Relaxed structures: P41212 TeO2(100) on P21/m In6S7(001)

2 cells of TeO2(100) on 2 of In6S7(001), with [001] along [010]; the film is strained by +2.3% and −4.4% in the plane and +2.4% along its normal. The learned potential PET-MAD placed the film on the substrate, for up to three pairs of terminations. DFT then relaxed up to 6 Å on each side of the interface, with the rest of the substrate held and the rest of the film rigid, and the same atoms of each slab alone.

The interface (48 In, 64 O, 56 S and 32 Te atoms), relaxed in r2SCAN+rVV10:
200
Lattice="7.7715 0 0 0 9.1297 0 0 0 69.12" pbc="T T F"
S 2.909 2.043 7.351
S 6.795 2.043 7.351
In 0.966 0.602 8.38
In 4.851 0.602 8.38
S 2.907 8.005 8.578
S 6.793 8.005 8.578
In 2.911 3.387 9.483
In 6.797 3.387 9.483
In 2.91 6.072 10.193
In 6.796 6.072 10.193
S 0.969 2.06 10.501
S 4.854 2.06 10.501
S 0.967 6.822 11.668
S 4.853 6.822 11.668
In 2.925 0.191 12.04
In 6.811 0.191 12.04
S 2.914 3.964 13.047
S 6.8 3.964 13.047
In 0.971 5.416 13.887
In 4.857 5.416 13.887
S 0.971 1.024 14.117
S 4.857 1.024 14.117
In 2.914 2.481 15.113
In 6.8 2.481 15.113
S 2.914 7.007 15.096
S 6.8 7.007 15.096
S 0.971 4.149 16.191
S 4.857 4.149 16.191
In 0.971 8.675 16.175
In 4.857 8.675 16.175
S 2.914 1.002 17.17
S 6.8 1.002 17.17
In 2.914 5.74 17.401
In 6.8 5.74 17.401
S 0.971 7.192 18.24
S 4.857 7.192 18.24
In 0.971 1.531 19.436
In 4.857 1.531 19.436
S 2.914 4.174 19.469
S 6.8 4.174 19.469
In 0.971 5.013 20.884
In 4.857 5.013 20.884
S 2.914 8.974 21.107
S 6.8 8.974 21.107
In 0.971 7.532 22.014
In 4.857 7.532 22.014
S 0.971 2.985 22.536
S 4.857 2.985 22.536
In 2.914 1.302 23.28
In 6.8 1.302 23.28
S 2.914 5.826 23.968
S 6.8 5.826 23.968
S 0.971 8.881 24.162
S 4.857 8.881 24.162
In 0.971 4.276 24.849
In 4.857 4.276 24.849
S 2.914 2.593 25.593
S 6.8 2.593 25.593
In 2.914 7.176 26.115
In 6.8 7.176 26.115
S 0.971 5.734 27.022
S 4.857 5.734 27.022
In 2.914 0.565 27.245
In 6.8 0.565 27.245
S 0.971 1.404 28.66
S 4.857 1.404 28.66
In 2.914 4.047 28.693
In 6.8 4.047 28.693
S 2.914 7.516 29.889
S 6.8 7.516 29.889
In 0.971 8.967 30.729
In 4.857 8.967 30.729
S 0.971 4.576 30.959
S 4.857 4.576 30.959
S 2.914 1.429 31.938
S 6.8 1.429 31.938
In 2.914 6.032 31.955
In 6.8 6.032 31.955
In 0.971 3.097 33.017
In 4.857 3.097 33.017
S 0.971 7.7 33.033
S 4.857 7.7 33.033
S 2.914 4.553 34.012
S 6.8 4.553 34.012
In 2.914 0.162 34.243
In 6.8 0.162 34.243
S 0.971 1.614 35.082
S 4.857 1.614 35.082
In 0.954 5.37 36.133
In 4.882 5.378 36.133
S 2.896 7.865 36.427
S 6.809 7.869 36.428
S 2.937 3.539 37.589
S 6.824 3.576 37.701
In 0.968 8.62 37.931
In 4.845 8.597 37.896
In 4.878 2.165 38.546
In 1.002 2.207 38.585
S 4.854 6.681 39.528
S 0.964 6.684 39.55
In 2.96 4.999 39.741
In 6.768 4.94 40.005
S 4.803 3.384 40.727
S 1.119 3.516 40.751
O 6.605 5.537 42.12
Te 6.965 1.992 42.644
Te 7.475 7.051 42.709
O 5.902 0.45 42.869
O 0.763 1.43 43.486
O 3.544 3.796 43.622
O 1.095 6.223 43.66
O 3.542 8.313 43.851
O 6.354 3.042 44.131
O 6.3 7.306 44.225
Te 4.914 4.334 44.664
Te 5.081 8.815 44.678
Te 1.433 4.62 44.944
Te 1.501 0.038 44.977
O 2.8 1.308 45.454
O 2.935 5.639 45.53
O 0.016 5.25 46.029
O 0.038 0.638 46.074
O 4.677 3.084 46.162
O 4.787 7.469 46.244
O 1.979 8.043 46.679
O 1.85 3.503 46.754
Te 3.242 2.34 47.218
Te 3.328 6.853 47.257
Te 7.22 2.101 47.414
Te 7.216 6.686 47.429
O 5.79 0.933 47.856
O 5.815 5.479 47.862
O 0.878 1.583 48.547
O 0.878 6.148 48.547
O 3.804 3.763 48.634
O 3.804 8.328 48.634
O 6.665 3.232 49.173
O 6.665 7.797 49.173
Te 5.271 4.436 49.616
Te 5.271 9.001 49.616
Te 1.384 0.028 49.916
Te 1.384 4.593 49.916
O 2.798 1.241 50.335
O 2.798 5.806 50.335
O 7.708 0.58 50.989
O 7.708 5.144 50.989
O 4.775 2.965 51.073
O 4.775 7.53 51.073
O 1.917 3.497 51.618
O 1.917 8.062 51.618
Te 3.311 2.298 52.063
Te 3.311 6.863 52.063
Te 7.204 2.139 52.361
Te 7.204 6.703 52.361
O 5.789 0.92 52.774
O 5.789 5.485 52.774
O 0.878 1.583 53.436
O 0.878 6.148 53.436
O 3.804 3.763 53.523
O 3.804 8.328 53.523
O 6.665 3.232 54.062
O 6.665 7.797 54.062
Te 5.271 4.436 54.505
Te 5.271 9.001 54.505
Te 1.384 0.028 54.805
Te 1.384 4.593 54.805
O 2.798 1.241 55.224
O 2.798 5.806 55.224
O 7.708 0.58 55.878
O 7.708 5.144 55.878
O 4.775 2.965 55.962
O 4.775 7.53 55.962
O 1.928 3.538 56.554
O 1.928 8.103 56.554
Te 3.328 2.342 57.007
Te 3.328 6.907 57.007
Te 7.199 2.106 57.249
Te 7.199 6.671 57.249
O 5.8 0.91 57.727
O 5.8 5.474 57.727
O 0.866 1.459 58.279
O 0.866 6.024 58.279
O 3.878 3.749 58.472
O 3.878 8.314 58.472
O 6.715 3.195 58.998
O 6.715 7.759 58.998
Te 5.353 4.412 59.483
Te 5.353 8.977 59.483
Te 1.179 0.06 59.814
Te 1.179 4.625 59.814
O 2.616 1.441 60.135
O 2.616 6.006 60.135
O 7.544 0.68 60.775
O 7.544 5.245 60.775
O 4.788 2.977 61.047
O 4.788 7.542 61.047
Te 3.19 2.308 61.744
O 2.073 3.806 61.651
Te 3.19 6.873 61.744
O 2.073 8.371 61.651

The strained slab of P41212 TeO2(100) alone (64 O and 32 Te atoms), relaxed in r2SCAN+rVV10:
96
Lattice="7.7715 0 0 0 9.1297 0 0 0 33.6" pbc="T T F"
Te 7.073 2.127 7.301
Te 7.073 6.692 7.301
O 5.992 0.62 7.404
O 5.992 5.185 7.404
O 0.895 1.494 7.997
O 0.896 6.059 7.998
O 3.69 3.763 8.287
O 3.69 8.328 8.288
O 6.494 2.986 8.906
O 6.494 7.551 8.906
Te 5.088 4.375 9.246
Te 5.088 8.94 9.247
Te 1.493 0.043 9.557
Te 1.493 4.608 9.557
O 2.835 1.275 10.018
O 2.835 5.84 10.018
O 0.034 0.69 10.586
O 0.034 5.255 10.586
O 4.764 3.007 10.788
O 4.763 7.572 10.789
O 1.95 3.553 11.296
O 1.95 8.117 11.296
Te 3.317 2.335 11.785
Te 3.317 6.899 11.785
Te 7.219 2.127 12.011
Te 7.219 6.692 12.011
O 5.817 0.925 12.438
O 5.817 5.49 12.438
O 0.88 1.589 13.127
O 0.88 6.153 13.127
O 3.806 3.768 13.214
O 3.806 8.333 13.214
O 6.667 3.238 13.753
O 6.667 7.803 13.753
Te 5.273 4.441 14.196
Te 5.273 9.006 14.196
Te 1.386 0.033 14.496
Te 1.386 4.598 14.496
O 2.8 1.246 14.915
O 2.8 5.811 14.915
O 7.71 0.585 15.569
O 7.71 5.15 15.569
O 4.777 2.97 15.653
O 4.777 7.535 15.653
O 1.919 3.502 16.198
O 1.919 8.067 16.198
Te 3.313 2.303 16.643
Te 3.313 6.868 16.643
Te 7.206 2.144 16.941
Te 7.206 6.709 16.941
O 5.791 0.926 17.355
O 5.791 5.49 17.355
O 0.88 1.589 18.016
O 0.88 6.153 18.016
O 3.806 3.768 18.103
O 3.806 8.333 18.103
O 6.667 3.238 18.642
O 6.667 7.803 18.642
Te 5.273 4.441 19.085
Te 5.273 9.006 19.085
Te 1.386 0.033 19.385
Te 1.386 4.598 19.385
O 2.8 1.246 19.804
O 2.8 5.811 19.804
O 7.71 0.585 20.458
O 4.777 2.97 20.542
O 7.71 5.15 20.458
O 4.777 7.535 20.542
O 1.93 3.543 21.134
O 1.93 8.108 21.134
Te 3.33 2.347 21.587
Te 3.33 6.912 21.587
Te 7.201 2.111 21.829
Te 7.201 6.676 21.829
O 5.802 0.915 22.307
O 5.802 5.48 22.307
O 0.868 1.464 22.86
O 0.868 6.029 22.86
O 3.88 3.754 23.052
O 3.88 8.319 23.052
O 6.717 3.2 23.578
O 6.717 7.764 23.578
Te 5.355 4.417 24.063
Te 5.355 8.982 24.063
Te 1.181 0.065 24.394
Te 1.181 4.63 24.394
O 2.618 1.446 24.715
O 2.618 6.011 24.715
O 7.546 0.685 25.355
O 7.546 5.25 25.355
O 4.79 2.982 25.627
O 4.79 7.547 25.627
O 2.075 3.812 26.231
O 2.075 8.376 26.231
Te 3.192 2.313 26.324
Te 3.192 6.878 26.324
